Relaxed structures from a DFT study of the bcc Mo(110) / 10.7 O atoms per nm² / bcc Mo(110) junction

They can include metastable forms and reference structures, such as a clean host or a free molecule. Learned potentials proposed many of the starting structures, and made any amorphous part.

The stack (78 Mo and 6 O atoms), relaxed in r2SCAN under constraints:
84
Lattice="7.7178 0 0 2.5726 7.2764 0 0 0 35" pbc="T T F"
Mo 3.859 0 6.5
Mo 1.286 0.91 6.5
Mo 6.432 1.819 6.5
Mo 3.859 2.729 6.5
Mo 1.286 3.638 6.5
Mo 6.432 4.548 6.5
Mo 3.859 5.457 6.5
Mo 9.004 6.367 6.5
Mo 0 0 8.728
Mo 5.145 0.91 8.728
Mo 2.573 1.819 8.728
Mo 7.718 2.729 8.728
Mo 5.145 3.638 8.728
Mo 2.573 4.548 8.728
Mo 7.718 5.457 8.728
Mo 5.145 6.367 8.728
Mo 9.003 3.649 10.941
Mo 6.433 4.545 10.945
Mo 1.284 0.912 10.951
Mo 6.424 1.806 10.961
Mo 3.856 2.718 10.953
Mo 3.86 5.472 10.964
Mo 9.013 6.372 10.963
Mo 6.428 7.269 10.95
Mo 2.597 1.806 13.15
Mo 5.151 3.661 13.146
Mo 5.141 0.882 13.204
Mo 7.735 2.691 13.171
Mo 2.589 4.533 13.155
Mo 7.693 5.462 13.171
Mo 5.135 6.38 13.196
Mo 2.582 7.228 13.248
Mo 6.415 1.848 15.272
Mo 3.937 2.687 15.346
Mo 1.366 3.604 15.275
Mo 6.401 4.481 15.293
Mo 9.031 6.174 15.412
Mo 3.883 5.368 15.459
O 2.323 2.414 16.607
O 7.528 3.196 16.61
O 7.02 0.47 16.783
O 7.146 5.909 16.776
O 4.488 6.87 16.788
O 4.544 1.398 16.898
Mo 2.829 3.874 18.049
Mo 2.743 1.045 18.102
Mo 5.439 5.579 18.089
Mo 2.901 6.494 18.115
Mo 5.398 0.073 18.179
Mo 5.253 2.893 18.174
Mo 7.954 4.62 18.208
Mo 7.91 1.954 18.293
Mo 4.127 1.928 20.33
Mo 1.571 0.078 20.363
Mo 6.705 1.005 20.36
Mo 1.57 2.812 20.354
Mo 6.694 3.754 20.381
Mo 4.121 4.661 20.371
Mo 9.282 5.541 20.373
Mo 6.697 6.461 20.365
Mo 5.424 0.084 22.607
Mo 2.848 0.989 22.601
Mo 8.004 1.902 22.597
Mo 5.426 2.804 22.598
Mo 2.869 3.715 22.598
Mo 8.003 4.622 22.59
Mo 5.427 5.54 22.6
Mo 2.848 6.449 22.605
Mo 1.572 0.081 24.826
Mo 6.718 0.99 24.826
Mo 4.145 1.9 24.826
Mo 1.572 2.809 24.826
Mo 6.718 3.719 24.826
Mo 4.145 4.629 24.826
Mo 9.29 5.538 24.826
Mo 6.718 6.448 24.826
Mo 5.431 0.081 27.054
Mo 2.859 0.99 27.054
Mo 8.004 1.9 27.054
Mo 5.431 2.809 27.054
Mo 2.859 3.719 27.054
Mo 8.004 4.629 27.054
Mo 5.431 5.538 27.054
Mo 2.859 6.448 27.054

The stack (80 Mo and 6 O atoms), relaxed in r2SCAN under constraints:
86
Lattice="7.7178 0 0 2.5726 7.2764 0 0 0 35" pbc="T T F"
Mo 3.859 0 6.5
Mo 1.286 0.91 6.5
Mo 6.432 1.819 6.5
Mo 3.859 2.729 6.5
Mo 1.286 3.638 6.5
Mo 6.432 4.548 6.5
Mo 3.859 5.457 6.5
Mo 9.004 6.367 6.5
Mo 0 0 8.728
Mo 5.145 0.91 8.728
Mo 2.573 1.819 8.728
Mo 7.718 2.729 8.728
Mo 5.145 3.638 8.728
Mo 2.573 4.548 8.728
Mo 7.718 5.457 8.728
Mo 5.145 6.367 8.728
Mo 3.856 2.726 10.948
Mo 1.288 3.642 10.947
Mo 6.431 4.547 10.947
Mo 3.868 0.001 10.951
Mo 1.29 0.915 10.951
Mo 6.434 1.814 10.957
Mo 3.859 5.46 10.957
Mo 9.003 6.369 10.951
Mo 7.697 0.033 13.209
Mo 5.114 0.934 13.208
Mo 2.567 1.825 13.186
Mo 7.682 2.746 13.185
Mo 5.126 3.646 13.19
Mo 2.557 4.569 13.183
Mo 7.709 5.503 13.194
Mo 5.145 6.405 13.18
Mo 6.416 4.723 15.318
Mo 3.797 5.565 15.321
Mo 1.213 0.996 15.366
Mo 6.325 1.89 15.415
Mo 8.999 3.699 15.36
Mo 3.822 2.734 15.475
Mo 8.835 6.555 15.527
Mo 3.768 0.174 15.606
O 8.003 2.29 16.619
O 5.511 3.308 16.616
O 2.911 4.154 16.635
O 8.036 4.94 16.639
O 5.412 5.889 16.635
O 2.904 6.827 16.622
Mo 5.38 0.526 18.555
Mo 2.892 1.419 18.62
Mo 8.016 2.316 18.679
Mo 5.438 3.239 18.659
Mo 2.859 4.133 18.69
Mo 8.005 5.105 18.674
Mo 5.422 6.015 18.675
Mo 2.845 6.91 18.678
Mo 1.569 0.536 20.847
Mo 6.704 1.441 20.834
Mo 4.135 2.338 20.834
Mo 1.562 3.256 20.848
Mo 6.706 4.168 20.837
Mo 4.137 5.076 20.843
Mo 9.281 5.998 20.838
Mo 6.717 6.907 20.833
Mo 5.423 0.53 23.06
Mo 2.851 1.44 23.061
Mo 7.992 2.35 23.063
Mo 5.421 3.259 23.065
Mo 2.848 4.168 23.063
Mo 7.995 5.079 23.065
Mo 5.426 5.987 23.064
Mo 2.852 6.899 23.064
Mo 1.565 0.53 25.29
Mo 6.71 1.439 25.29
Mo 4.137 2.349 25.29
Mo 1.565 3.258 25.29
Mo 6.71 4.168 25.29
Mo 4.137 5.077 25.29
Mo 9.282 5.987 25.29
Mo 6.71 6.896 25.29
Mo 5.424 0.53 27.517
Mo 2.851 1.439 27.517
Mo 7.996 2.349 27.517
Mo 5.424 3.258 27.517
Mo 2.851 4.168 27.517
Mo 7.996 5.077 27.517
Mo 5.424 5.987 27.517
Mo 2.851 6.896 27.517

The stack (77 Mo and 6 O atoms), relaxed in r2SCAN under constraints:
83
Lattice="7.7178 0 0 2.5726 7.2764 0 0 0 35" pbc="T T F"
Mo 3.859 0 6.5
Mo 1.286 0.91 6.5
Mo 6.432 1.819 6.5
Mo 3.859 2.729 6.5
Mo 1.286 3.638 6.5
Mo 6.432 4.548 6.5
Mo 3.859 5.457 6.5
Mo 9.004 6.367 6.5
Mo 0 0 8.728
Mo 5.145 0.91 8.728
Mo 2.573 1.819 8.728
Mo 7.718 2.729 8.728
Mo 5.145 3.638 8.728
Mo 2.573 4.548 8.728
Mo 7.718 5.457 8.728
Mo 5.145 6.367 8.728
Mo 6.446 1.816 10.945
Mo 6.433 4.554 10.948
Mo 3.865 0.003 10.956
Mo 1.282 0.919 10.956
Mo 3.86 2.73 10.957
Mo 1.289 3.643 10.963
Mo 3.85 5.466 10.955
Mo 9.009 6.369 10.957
Mo 5.148 3.635 13.134
Mo 7.698 0.028 13.232
Mo 5.143 0.89 13.19
Mo 2.543 1.845 13.193
Mo 7.716 2.753 13.179
Mo 2.548 4.571 13.216
Mo 7.743 5.461 13.196
Mo 5.117 6.388 13.179
Mo 3.845 2.721 15.33
Mo 6.437 4.542 15.325
Mo 3.86 5.464 15.324
Mo 6.462 7.224 15.325
Mo 6.404 1.951 15.418
Mo 1.164 1.071 15.466
Mo 8.956 3.774 15.577
Mo 9.019 6.501 15.662
O 3.113 6.799 16.55
O 3.162 1.245 16.676
O 2.926 3.862 16.838
O 5.46 5.709 16.757
Mo 5.001 1.211 17.697
Mo 7.247 5.586 17.706
Mo 7.379 3.008 17.824
Mo 4.775 3.93 17.884
O 8.796 6.828 17.864
Mo 2.121 2.244 18.083
O 1.826 0.274 18.784
Mo 8.637 6.786 19.928
Mo 3.53 0.348 19.973
Mo 6.081 4.904 20.042
Mo 3.583 5.915 20.003
Mo 6.073 2.227 20.063
Mo 3.489 3.175 20.057
Mo 8.637 4.104 20.076
Mo 0.841 1.4 20.156
Mo 4.767 1.321 22.245
Mo 2.201 4.993 22.236
Mo 4.756 6.781 22.228
Mo 7.319 0.416 22.271
Mo 2.192 2.238 22.265
Mo 7.336 3.185 22.287
Mo 4.768 4.059 22.281
Mo 7.338 5.895 22.262
Mo 3.475 0.43 24.487
Mo 0.903 1.34 24.487
Mo 6.048 2.249 24.487
Mo 3.475 3.159 24.487
Mo 8.621 4.068 24.487
Mo 6.048 4.978 24.487
Mo 3.475 5.888 24.487
Mo 8.621 6.797 24.487
Mo 7.334 0.43 26.715
Mo 4.762 1.34 26.715
Mo 2.189 2.249 26.715
Mo 7.334 3.159 26.715
Mo 4.762 4.068 26.715
Mo 2.189 4.978 26.715
Mo 7.334 5.888 26.715
Mo 4.762 6.797 26.715

One of the parted halves (40 Mo and 3 O atoms), relaxed in r2SCAN with the first 16 atoms held:
43
Lattice="7.7178 0 0 2.5726 7.2764 0 0 0 35" pbc="T T F"
Mo 3.859 0 6.5
Mo 1.286 0.91 6.5
Mo 6.432 1.819 6.5
Mo 3.859 2.729 6.5
Mo 1.286 3.638 6.5
Mo 6.432 4.548 6.5
Mo 3.859 5.457 6.5
Mo 9.004 6.367 6.5
Mo 0 0 8.728
Mo 5.145 0.91 8.728
Mo 2.573 1.819 8.728
Mo 7.718 2.729 8.728
Mo 5.145 3.638 8.728
Mo 2.573 4.548 8.728
Mo 7.718 5.457 8.728
Mo 5.145 6.367 8.728
Mo 8.998 3.646 10.949
Mo 6.431 4.543 10.946
Mo 9.01 6.367 10.945
Mo 3.86 0.001 10.973
Mo 1.282 0.913 10.962
Mo 6.429 1.819 10.952
Mo 3.857 2.734 10.962
Mo 3.86 5.461 10.952
Mo 0.005 0.006 13.195
Mo 5.144 0.901 13.177
Mo 2.543 1.859 13.211
Mo 7.698 2.732 13.203
Mo 5.135 3.633 13.194
Mo 2.579 4.573 13.203
Mo 7.723 5.448 13.214
Mo 5.158 6.371 13.176
Mo 3.788 0.1 15.328
Mo 1.295 0.814 15.337
Mo 3.948 2.691 15.336
Mo 6.465 1.898 15.382
Mo 6.44 4.611 15.36
Mo 3.773 5.451 15.382
Mo 8.938 6.378 15.364
Mo 1.29 3.631 15.485
O 7.314 6.021 16.528
O 8.113 2.172 16.566
O 2.964 3.992 16.565

One of the parted halves (40 Mo and 3 O atoms), relaxed in r2SCAN with the first 16 atoms held:
43
Lattice="7.7178 0 0 2.5726 7.2764 0 0 0 35" pbc="T T F"
Mo 1.565 0.53 25.29
Mo 6.71 1.439 25.29
Mo 4.137 2.349 25.29
Mo 1.565 3.258 25.29
Mo 6.71 4.168 25.29
Mo 4.137 5.077 25.29
Mo 9.282 5.987 25.29
Mo 6.71 6.896 25.29
Mo 5.424 0.53 27.517
Mo 2.851 1.439 27.517
Mo 7.996 2.349 27.517
Mo 5.424 3.258 27.517
Mo 2.851 4.168 27.517
Mo 7.996 5.077 27.517
Mo 5.424 5.987 27.517
Mo 2.851 6.896 27.517
O 7.114 0.876 17.489
O 3.747 2.906 17.453
O 6.314 4.725 17.452
Mo 5.42 3.266 18.534
Mo 2.938 1.446 18.636
Mo 7.963 4.999 18.635
Mo 5.491 0.519 18.654
Mo 7.989 2.286 18.658
Mo 2.762 4.206 18.682
Mo 5.415 6.083 18.681
Mo 2.923 6.797 18.69
Mo 1.553 0.526 20.842
Mo 6.706 1.448 20.804
Mo 4.132 2.323 20.815
Mo 1.576 3.264 20.823
Mo 6.73 4.165 20.815
Mo 4.168 5.038 20.807
Mo 9.284 5.996 20.84
Mo 6.706 6.891 20.823
Mo 2.85 6.896 23.045
Mo 5.418 0.53 23.072
Mo 2.85 1.436 23.066
Mo 7.997 2.354 23.072
Mo 5.429 3.25 23.068
Mo 2.854 4.163 23.056
Mo 7.999 5.078 23.065
Mo 5.428 5.984 23.056

One of the parted halves (40 Mo and 4 O atoms), relaxed in r2SCAN with the first 16 atoms held:
44
Lattice="7.7178 0 0 2.5726 7.2764 0 0 0 35" pbc="T T F"
Mo 3.859 0 6.5
Mo 1.286 0.91 6.5
Mo 6.432 1.819 6.5
Mo 3.859 2.729 6.5
Mo 1.286 3.638 6.5
Mo 6.432 4.548 6.5
Mo 3.859 5.457 6.5
Mo 9.004 6.367 6.5
Mo 0 0 8.728
Mo 5.145 0.91 8.728
Mo 2.573 1.819 8.728
Mo 7.718 2.729 8.728
Mo 5.145 3.638 8.728
Mo 2.573 4.548 8.728
Mo 7.718 5.457 8.728
Mo 5.145 6.367 8.728
Mo 1.285 0.918 10.951
Mo 6.421 1.826 10.951
Mo 3.87 2.722 10.951
Mo 1.288 3.631 10.951
Mo 6.437 4.55 10.951
Mo 3.861 5.449 10.968
Mo 9.003 6.376 10.969
Mo 6.427 7.274 10.95
Mo 7.674 0.013 13.161
Mo 5.129 0.928 13.249
Mo 2.56 1.811 13.209
Mo 7.732 2.738 13.212
Mo 5.162 3.621 13.248
Mo 2.617 4.535 13.161
Mo 7.731 5.443 13.172
Mo 5.134 6.382 13.17
Mo 3.832 5.544 15.293
Mo 9.032 6.28 15.293
Mo 1.34 0.851 15.387
Mo 8.952 3.699 15.393
Mo 6.333 4.6 15.389
Mo 6.531 7.226 15.389
Mo 6.599 1.741 15.539
Mo 3.698 2.808 15.533
O 5.623 0.346 16.556
O 2.93 1.275 16.561
O 7.361 3.278 16.565
O 4.671 4.202 16.554

One of the parted halves (40 Mo and 2 O atoms), relaxed in r2SCAN with the first 16 atoms held:
42
Lattice="7.7178 0 0 2.5726 7.2764 0 0 0 35" pbc="T T F"
Mo 1.565 0.53 25.29
Mo 6.71 1.439 25.29
Mo 4.137 2.349 25.29
Mo 1.565 3.258 25.29
Mo 6.71 4.168 25.29
Mo 4.137 5.077 25.29
Mo 9.282 5.987 25.29
Mo 6.71 6.896 25.29
Mo 5.424 0.53 27.517
Mo 2.851 1.439 27.517
Mo 7.996 2.349 27.517
Mo 5.424 3.258 27.517
Mo 2.851 4.168 27.517
Mo 7.996 5.077 27.517
Mo 5.424 5.987 27.517
Mo 2.851 6.896 27.517
O 7.113 0.896 17.489
O 6.305 4.71 17.488
Mo 5.434 0.621 18.639
Mo 8.04 2.286 18.63
Mo 5.378 3.32 18.63
Mo 7.984 4.985 18.639
Mo 2.892 1.44 18.706
Mo 2.809 4.166 18.706
Mo 5.393 6.094 18.672
Mo 2.881 6.788 18.673
Mo 1.546 0.546 20.826
Mo 6.701 1.448 20.801
Mo 4.123 2.33 20.837
Mo 1.578 3.276 20.836
Mo 6.719 4.159 20.801
Mo 4.156 5.06 20.826
Mo 9.28 5.987 20.818
Mo 6.712 6.896 20.818
Mo 5.428 5.985 23.049
Mo 2.846 6.898 23.049
Mo 5.419 0.526 23.068
Mo 2.854 1.439 23.064
Mo 7.995 2.355 23.065
Mo 5.425 3.252 23.065
Mo 2.848 4.168 23.064
Mo 8 5.08 23.068

One of the parted halves (40 Mo and 2 O atoms), relaxed in r2SCAN with the first 16 atoms held:
42
Lattice="7.7178 0 0 2.5726 7.2764 0 0 0 35" pbc="T T F"
Mo 3.859 0 6.5
Mo 1.286 0.91 6.5
Mo 6.432 1.819 6.5
Mo 3.859 2.729 6.5
Mo 1.286 3.638 6.5
Mo 6.432 4.548 6.5
Mo 3.859 5.457 6.5
Mo 9.004 6.367 6.5
Mo 0 0 8.728
Mo 5.145 0.91 8.728
Mo 2.573 1.819 8.728
Mo 7.718 2.729 8.728
Mo 5.145 3.638 8.728
Mo 2.573 4.548 8.728
Mo 7.718 5.457 8.728
Mo 5.145 6.367 8.728
Mo 6.426 4.544 10.949
Mo 3.864 5.461 10.949
Mo 1.283 0.906 10.954
Mo 6.435 1.823 10.954
Mo 3.856 2.733 10.968
Mo 9.001 3.641 10.953
Mo 9.007 6.364 10.953
Mo 6.435 7.273 10.968
Mo 0.018 0.005 13.181
Mo 5.158 0.888 13.193
Mo 2.56 1.841 13.192
Mo 7.7 2.724 13.181
Mo 5.144 3.638 13.2
Mo 2.568 4.562 13.216
Mo 7.722 5.443 13.216
Mo 5.147 6.367 13.2
Mo 3.763 0.058 15.343
Mo 1.274 0.876 15.31
Mo 6.445 1.853 15.31
Mo 3.954 2.671 15.343
Mo 1.331 3.577 15.391
Mo 6.521 4.531 15.379
Mo 3.77 5.474 15.379
Mo 8.96 6.429 15.391
O 2.95 3.99 16.532
O 7.342 6.014 16.532

One of the parted halves (40 Mo and 4 O atoms), relaxed in r2SCAN with the first 16 atoms held:
44
Lattice="7.7178 0 0 2.5726 7.2764 0 0 0 35" pbc="T T F"
Mo 1.565 0.53 25.29
Mo 6.71 1.439 25.29
Mo 4.137 2.349 25.29
Mo 1.565 3.258 25.29
Mo 6.71 4.168 25.29
Mo 4.137 5.077 25.29
Mo 9.282 5.987 25.29
Mo 6.71 6.896 25.29
Mo 5.424 0.53 27.517
Mo 2.851 1.439 27.517
Mo 7.996 2.349 27.517
Mo 5.424 3.258 27.517
Mo 2.851 4.168 27.517
Mo 7.996 5.077 27.517
Mo 5.424 5.987 27.517
Mo 2.851 6.896 27.517
O 3.765 0.251 17.46
O 7.105 0.926 17.454
O 6.312 4.683 17.452
O 1.936 5.355 17.459
Mo 5.401 0.703 18.483
Mo 8.017 4.903 18.48
Mo 8.032 2.28 18.63
Mo 5.387 3.328 18.628
Mo 5.403 6.097 18.622
Mo 2.871 6.787 18.622
Mo 2.78 1.495 18.723
Mo 2.922 4.112 18.722
Mo 1.553 0.547 20.847
Mo 6.724 1.449 20.807
Mo 6.695 4.158 20.806
Mo 4.149 5.06 20.847
Mo 9.269 6.011 20.771
Mo 6.723 6.873 20.771
Mo 4.133 2.301 20.854
Mo 1.569 3.306 20.855
Mo 2.859 1.434 23.048
Mo 2.843 4.173 23.048
Mo 5.425 0.519 23.066
Mo 7.988 2.355 23.067
Mo 5.432 3.252 23.067
Mo 7.994 5.088 23.066
Mo 5.421 5.984 23.066
Mo 2.854 6.899 23.066

One of the parted halves (40 Mo and 3 O atoms), relaxed in r2SCAN with the first 16 atoms held:
43
Lattice="7.7178 0 0 2.5726 7.2764 0 0 0 35" pbc="T T F"
Mo 3.859 0 6.5
Mo 1.286 0.91 6.5
Mo 6.432 1.819 6.5
Mo 3.859 2.729 6.5
Mo 1.286 3.638 6.5
Mo 6.432 4.548 6.5
Mo 3.859 5.457 6.5
Mo 9.004 6.367 6.5
Mo 0 0 8.728
Mo 5.145 0.91 8.728
Mo 2.573 1.819 8.728
Mo 7.718 2.729 8.728
Mo 5.145 3.638 8.728
Mo 2.573 4.548 8.728
Mo 7.718 5.457 8.728
Mo 5.145 6.367 8.728
Mo 3.864 0 10.945
Mo 6.426 4.556 10.949
Mo 3.858 5.452 10.946
Mo 1.288 0.91 10.973
Mo 6.427 1.822 10.962
Mo 3.856 2.729 10.952
Mo 9.001 3.643 10.961
Mo 9.005 6.37 10.951
Mo 0.013 0.004 13.175
Mo 5.15 0.915 13.195
Mo 2.572 1.811 13.177
Mo 7.687 2.768 13.211
Mo 5.126 3.641 13.203
Mo 2.561 4.541 13.194
Mo 7.724 5.483 13.203
Mo 5.149 6.358 13.214
Mo 1.215 1.009 15.328
Mo 6.441 1.722 15.336
Mo 1.375 3.599 15.335
Mo 3.792 0.01 15.364
Mo 3.893 2.808 15.382
Mo 3.866 5.52 15.36
Mo 8.918 6.36 15.382
Mo 6.436 4.54 15.485
O 4.742 6.928 16.529
O 5.542 3.081 16.566
O 8.109 4.9 16.565

One of the parted halves (40 Mo and 3 O atoms), relaxed in r2SCAN with the first 16 atoms held:
43
Lattice="7.7178 0 0 2.5726 7.2764 0 0 0 35" pbc="T T F"
Mo 1.565 0.53 25.29
Mo 6.71 1.439 25.29
Mo 4.137 2.349 25.29
Mo 1.565 3.258 25.29
Mo 6.71 4.168 25.29
Mo 4.137 5.077 25.29
Mo 9.282 5.987 25.29
Mo 6.71 6.896 25.29
Mo 5.424 0.53 27.517
Mo 2.851 1.439 27.517
Mo 7.996 2.349 27.517
Mo 5.424 3.258 27.517
Mo 2.851 4.168 27.517
Mo 7.996 5.077 27.517
Mo 5.424 5.987 27.517
Mo 2.851 6.896 27.517
O 3.746 0.176 17.453
O 6.315 1.997 17.452
O 1.967 5.426 17.489
Mo 5.419 0.539 18.533
Mo 7.963 2.271 18.635
Mo 5.51 5.994 18.635
Mo 2.762 1.478 18.682
Mo 5.415 3.355 18.681
Mo 2.922 4.069 18.69
Mo 8.063 5.067 18.654
Mo 2.842 6.834 18.658
Mo 1.575 0.536 20.823
Mo 6.729 1.436 20.815
Mo 4.168 2.31 20.807
Mo 1.566 3.267 20.841
Mo 6.705 4.162 20.823
Mo 4.125 5.074 20.842
Mo 9.278 5.997 20.803
Mo 6.704 6.871 20.815
Mo 2.849 4.167 23.045
Mo 5.429 0.522 23.068
Mo 2.854 1.434 23.056
Mo 7.999 2.349 23.065
Mo 5.428 3.256 23.056
Mo 7.991 5.078 23.072
Mo 5.422 5.984 23.066
Mo 2.852 6.902 23.072

One of the parted halves (40 Mo and 4 O atoms), relaxed in r2SCAN with the first 16 atoms held:
44
Lattice="7.7178 0 0 2.5726 7.2764 0 0 0 35" pbc="T T F"
Mo 3.859 0 6.5
Mo 1.286 0.91 6.5
Mo 6.432 1.819 6.5
Mo 3.859 2.729 6.5
Mo 1.286 3.638 6.5
Mo 6.432 4.548 6.5
Mo 3.859 5.457 6.5
Mo 9.004 6.367 6.5
Mo 0 0 8.728
Mo 5.145 0.91 8.728
Mo 2.573 1.819 8.728
Mo 7.718 2.729 8.728
Mo 5.145 3.638 8.728
Mo 2.573 4.548 8.728
Mo 7.718 5.457 8.728
Mo 5.145 6.367 8.728
Mo 1.292 0.912 10.951
Mo 6.434 1.811 10.968
Mo 3.858 2.738 10.969
Mo 9 3.636 10.95
Mo 6.43 4.556 10.951
Mo 3.849 5.465 10.951
Mo 9.015 6.36 10.951
Mo 6.433 7.27 10.951
Mo 5.189 0.897 13.161
Mo 2.586 1.805 13.173
Mo 7.707 2.744 13.17
Mo 5.102 3.652 13.161
Mo 2.557 4.567 13.249
Mo 7.706 5.45 13.209
Mo 5.159 6.377 13.212
Mo 2.59 7.261 13.248
Mo 6.405 1.906 15.293
Mo 3.887 2.643 15.293
Mo 3.807 0.063 15.394
Mo 1.189 0.962 15.39
Mo 1.386 3.589 15.391
Mo 6.485 4.49 15.386
Mo 4.029 5.381 15.541
Mo 8.845 6.447 15.53
O 7.244 0.566 16.555
O 3.051 3.988 16.556
O 8.071 4.917 16.561
O 4.79 6.919 16.567

One of the parted halves (40 Mo and 2 O atoms), relaxed in r2SCAN with the first 16 atoms held:
42
Lattice="7.7178 0 0 2.5726 7.2764 0 0 0 35" pbc="T T F"
Mo 1.565 0.53 25.29
Mo 6.71 1.439 25.29
Mo 4.137 2.349 25.29
Mo 1.565 3.258 25.29
Mo 6.71 4.168 25.29
Mo 4.137 5.077 25.29
Mo 9.282 5.987 25.29
Mo 6.71 6.896 25.29
Mo 5.424 0.53 27.517
Mo 2.851 1.439 27.517
Mo 7.996 2.349 27.517
Mo 5.424 3.258 27.517
Mo 2.851 4.168 27.517
Mo 7.996 5.077 27.517
Mo 5.424 5.987 27.517
Mo 2.851 6.896 27.517
O 1.16 1.072 17.488
O 4.54 4.534 17.489
Mo 2.839 1.348 18.64
Mo 2.861 4.257 18.64
Mo 5.467 5.924 18.631
Mo 2.806 6.958 18.63
Mo 5.38 0.528 18.705
Mo 7.964 2.456 18.672
Mo 5.454 3.148 18.672
Mo 8.037 5.078 18.705
Mo 1.573 0.52 20.801
Mo 6.729 1.422 20.826
Mo 4.134 2.349 20.818
Mo 1.566 3.257 20.818
Mo 6.69 4.184 20.826
Mo 4.128 5.086 20.801
Mo 9.267 5.968 20.836
Mo 6.723 6.914 20.836
Mo 8 2.347 23.049
Mo 5.419 3.26 23.049
Mo 5.421 0.529 23.064
Mo 2.855 1.442 23.068
Mo 2.846 4.165 23.068
Mo 7.999 5.077 23.064
Mo 5.422 5.993 23.065
Mo 2.852 6.89 23.065

One of the parted halves (40 Mo and 2 O atoms), relaxed in r2SCAN with the first 16 atoms held:
42
Lattice="7.7178 0 0 2.5726 7.2764 0 0 0 35" pbc="T T F"
Mo 3.859 0 6.5
Mo 1.286 0.91 6.5
Mo 6.432 1.819 6.5
Mo 3.859 2.729 6.5
Mo 1.286 3.638 6.5
Mo 6.432 4.548 6.5
Mo 3.859 5.457 6.5
Mo 9.004 6.367 6.5
Mo 0 0 8.728
Mo 5.145 0.91 8.728
Mo 2.573 1.819 8.728
Mo 7.718 2.729 8.728
Mo 5.145 3.638 8.728
Mo 2.573 4.548 8.728
Mo 7.718 5.457 8.728
Mo 5.145 6.367 8.728
Mo 1.282 0.906 10.95
Mo 3.863 5.46 10.95
Mo 3.854 0.001 10.968
Mo 6.434 1.818 10.954
Mo 3.857 2.735 10.952
Mo 1.287 3.631 10.952
Mo 6.428 4.548 10.954
Mo 9.008 6.365 10.968
Mo 0.002 -0.001 13.2
Mo 5.125 0.926 13.191
Mo 2.563 1.828 13.216
Mo 7.702 2.71 13.181
Mo 5.159 3.656 13.181
Mo 2.58 4.538 13.216
Mo 7.737 5.44 13.191
Mo 5.142 6.367 13.2
Mo 6.472 1.82 15.311
Mo 6.389 4.546 15.312
Mo 8.973 6.475 15.345
Mo 6.461 7.167 15.345
Mo 1.297 1.001 15.378
Mo 3.902 2.666 15.387
Mo 8.959 3.7 15.387
Mo 3.846 5.365 15.378
O 2.975 1.276 16.529
O 2.168 5.09 16.529

One of the parted halves (40 Mo and 4 O atoms), relaxed in r2SCAN with the first 16 atoms held:
44
Lattice="7.7178 0 0 2.5726 7.2764 0 0 0 35" pbc="T T F"
Mo 1.565 0.53 25.29
Mo 6.71 1.439 25.29
Mo 4.137 2.349 25.29
Mo 1.565 3.258 25.29
Mo 6.71 4.168 25.29
Mo 4.137 5.077 25.29
Mo 9.282 5.987 25.29
Mo 6.71 6.896 25.29
Mo 5.424 0.53 27.517
Mo 2.851 1.439 27.517
Mo 7.996 2.349 27.517
Mo 5.424 3.258 27.517
Mo 2.851 4.168 27.517
Mo 7.996 5.077 27.517
Mo 5.424 5.987 27.517
Mo 2.851 6.896 27.517
O 1.965 0.013 17.452
O 8.886 3.772 17.456
O 4.508 4.445 17.461
O 8.913 6.621 17.46
Mo 2.873 3.995 18.485
Mo 2.831 7.075 18.478
Mo 2.888 1.369 18.628
Mo 7.96 2.418 18.632
Mo 7.976 5.189 18.623
Mo 5.444 5.876 18.624
Mo 5.352 0.586 18.724
Mo 5.495 3.203 18.724
Mo 1.579 0.539 20.806
Mo 1.55 3.248 20.809
Mo 6.722 4.151 20.849
Mo 4.123 5.101 20.772
Mo 9.296 5.963 20.771
Mo 6.697 6.914 20.848
Mo 6.705 1.391 20.856
Mo 4.141 2.396 20.855
Mo 5.431 0.524 23.048
Mo 5.416 3.264 23.049
Mo 2.843 1.445 23.068
Mo 8.005 2.342 23.068
Mo 2.849 4.178 23.067
Mo 7.993 5.075 23.066
Mo 5.426 5.99 23.066
Mo 2.853 6.886 23.066
